Relaxed crystal structures

ThCo2Si2 (I4/mmm), relaxed in r2SCAN:
{"group": "I4/mmm", "cell": {"a": 4.065, "c": 9.47}, "sites": [["Th", "2a", 0, 0, 0], ["Co", "4d", 0, 0.5, 0.25], ["Si", "4e", 0, 0, 0.3641]]}

ThMn2Si2 (I4/mmm), relaxed in r2SCAN:
{"group": "I4/mmm", "cell": {"a": 4.065, "c": 10.684}, "sites": [["Th", "2a", 0, 0, 0], ["Mn", "4d", 0, 0.5, 0.25], ["Si", "4e", 0, 0, 0.3836]]}

ThMn2P2 (I4/mmm), relaxed in r2SCAN:
{"group": "I4/mmm", "cell": {"a": 3.791, "c": 11.896}, "sites": [["Th", "2a", 0, 0, 0], ["Mn", "4d", 0, 0.5, 0.25], ["P", "4e", 0, 0, 0.3712]]}

ThMn2P2 (I4/mmm), no spin, relaxed in r2SCAN:
{"group": "I4/mmm", "cell": {"a": 3.952, "c": 9.747}, "sites": [["Th", "2a", 0, 0, 0], ["Mn", "4d", 0, 0.5, 0.25], ["P", "4e", 0, 0, 0.353]]}

ThCo2Zn2 (I4/mmm), relaxed in r2SCAN:
{"group": "I4/mmm", "cell": {"a": 4.015, "c": 10.33}, "sites": [["Th", "2a", 0, 0, 0], ["Zn", "4d", 0, 0.5, 0.25], ["Co", "4e", 0, 0, 0.3941]]}

ThFe2Zn2 (I4/mmm), relaxed in r2SCAN:
{"group": "I4/mmm", "cell": {"a": 4.066, "c": 10.574}, "sites": [["Th", "2a", 0, 0, 0], ["Zn", "4d", 0, 0.5, 0.25], ["Fe", "4e", 0, 0, 0.3934]]}

ThCo2Sn2 (P4/nmm), relaxed in r2SCAN:
{"group": "P4/nmm", "origin": 2, "cell": {"a": 4.42, "c": 10.198}, "sites": [["Th", "2c", 0.25, 0.25, 0.2369], ["Co", "2a", 0.75, 0.25, 0], ["Co", "2c", 0.25, 0.25, 0.6311], ["Sn", "2b", 0.75, 0.25, 0.5], ["Sn", "2c", 0.25, 0.25, 0.8743]]}

ThMn2Ge2 (I4/mmm), relaxed in r2SCAN:
{"group": "I4/mmm", "cell": {"a": 4.115, "c": 11.138}, "sites": [["Th", "2a", 0, 0, 0], ["Mn", "4d", 0, 0.5, 0.25], ["Ge", "4e", 0, 0, 0.3827]]}

ThFe2Be2 (Fmmm), relaxed in r2SCAN:
{"group": "Fmmm", "cell": {"a": 5.088, "b": 6.493, "c": 8.926}, "sites": [["Th", "4a", 0, 0, 0], ["Fe", "8i", 0, 0, 0.3611], ["Be", "8f", 0.25, 0.25, 0.25]]}

ThMn2Ga2 (I4/mmm), relaxed in r2SCAN:
{"group": "I4/mmm", "cell": {"a": 4.225, "c": 10.757}, "sites": [["Th", "2a", 0, 0, 0], ["Mn", "4d", 0, 0.5, 0.25], ["Ga", "4e", 0, 0, 0.3838]]}

ThMn2B2 (Fddd), relaxed in r2SCAN:
{"group": "Fddd", "origin": 2, "cell": {"a": 6.314, "b": 9.121, "c": 9.756}, "sites": [["Th", "8a", 0.125, 0.125, 0.125], ["Mn", "16g", 0.125, 0.125, 0.4957], ["B", "16f", 0.125, 0.4345, 0.125]]}

ThFe2B2 (Fddd), relaxed in r2SCAN:
{"group": "Fddd", "origin": 2, "cell": {"a": 5.927, "b": 8.65, "c": 9.898}, "sites": [["Th", "8a", 0.125, 0.125, 0.125], ["Fe", "16g", 0.125, 0.125, 0.4929], ["B", "16f", 0.125, 0.449, 0.125]]}

ThCo2B2 (Fddd), relaxed in r2SCAN:
{"group": "Fddd", "origin": 2, "cell": {"a": 5.634, "b": 8.856, "c": 10.059}, "sites": [["Th", "8a", 0.125, 0.125, 0.125], ["Co", "16g", 0.125, 0.125, 0.4989], ["B", "16f", 0.125, 0.4487, 0.125]]}
